Relaxed surfaces of CdSr3S4 (P-43m)

Miller indices refer to the conventional cell with roughly a = 6.5 Å. A slab's termination, or an adsorbate's site, needn't be the most stable one. Unless it was free, the lattice is the bulk crystal's, which may come from another functional.

A (110) slab (3 Cd, 12 S and 9 Sr atoms), relaxed in r2SCAN with the first 8 atoms held:
24
Lattice="6.4591 0 0 0 9.1346 0 0 0 26.978" pbc="T T F"
Cd 0 0 12.267
S 4.957 2.124 12.267
Sr 0 4.567 12.267
S 4.957 7.011 12.267
S 1.502 0 14.391
Sr 3.23 2.284 14.551
Sr 3.23 6.851 14.551
S 1.502 4.567 14.711
Sr 0.041 0 7.721
S 5.047 2.394 7.701
S 5.047 6.74 7.701
Cd 6.069 4.567 8.25
Sr 3.269 2.249 9.932
S 1.577 4.567 9.876
Sr 3.269 6.886 9.932
S 1.502 0 10.13
Sr 0.006 0 16.842
S 4.954 2.462 16.85
Cd 0.029 4.567 16.862
S 4.954 6.673 16.85
S 1.795 0 19.045
Sr 3.099 2.421 18.984
Sr 3.099 6.713 18.984
S 1.304 4.567 19.073

A (110) slab (3 Cd, 12 S and 9 Sr atoms), relaxed in r2SCAN:
24
Lattice="6.4591 0 0 0 9.1346 0 0 0 29.1019" pbc="T T F"
S 1.122 4.754 7.86
Sr 3.949 4.76 8.244
Sr 6.324 0.193 9.921
S 4.915 2.661 9.985
S 4.914 6.858 9.985
Cd 0.25 4.751 10.145
Sr 3.184 2.417 12.247
Sr 3.183 7.104 12.247
S 1.348 0.194 12.347
S 1.576 4.76 12.286
Cd 6.393 0.193 14.551
S 4.88 2.28 14.551
Sr 6.322 4.761 14.551
S 4.88 7.242 14.551
S 1.348 0.194 16.755
S 1.576 4.76 16.816
Sr 3.184 2.417 16.855
Sr 3.183 7.104 16.855
Cd 0.25 4.751 18.957
S 4.915 2.661 19.117
S 4.914 6.858 19.117
Sr 6.324 0.193 19.181
Sr 3.949 4.76 20.858
S 1.122 4.754 21.242

A (311) slab (6 Cd, 24 S and 18 Sr atoms), relaxed in r2SCAN with the first 19 atoms held:
48
Lattice="9.1346 0 0 4.5673 15.148 0 0 0 27.085" pbc="T T F"
S 4.567 12.201 11.459
S 2.124 4.868 11.595
S 7.011 4.868 11.595
Sr 4.567 5.508 12.953
Cd 9.135 5.508 12.953
Sr 6.851 13.082 12.953
Sr 11.418 13.082 12.953
S 4.567 8.359 13.27
S 9.135 8.07 13.406
S 2.443 0.737 13.543
S 6.691 0.737 13.543
Cd 4.567 1.377 14.901
Sr 9.135 1.377 14.901
Sr 6.851 8.951 14.901
Sr 11.418 8.951 14.901
S 9.135 4.228 15.218
S 4.567 3.939 15.354
S 6.691 11.753 15.49
S 11.578 11.753 15.49
S 7.236 12.952 7.758
Sr 4.7 13.439 8.821
S 10.061 8.504 8.993
Sr 8.188 10.671 9.072
S 5.767 8.641 9.392
S 4.517 1.397 9.455
Cd 8.509 14.214 9.454
Sr 3.108 7.085 9.735
S 9.109 0.708 10.025
Sr 8.064 7.324 10.606
Sr 6.828 2.02 10.96
Sr 2.226 2.057 10.987
Cd 4.936 9.847 11.322
S 9.1 12.428 11.259
Sr 9.257 12.693 16.631
Cd 4.465 12.446 16.763
Sr 6.931 4.831 16.887
Sr 1.874 4.531 17.205
S 4.939 14.883 17.226
S 4.658 0.278 17.402
S 6.759 7.754 17.539
S 11.128 7.694 17.581
Cd 8.956 8.96 18.174
Sr 7.285 0.836 18.548
S 8.593 3.329 18.62
Sr 4.402 9.037 18.693
Sr 6.756 13.358 18.917
S 8.783 11.241 19.019
S 4.473 11.732 19.209
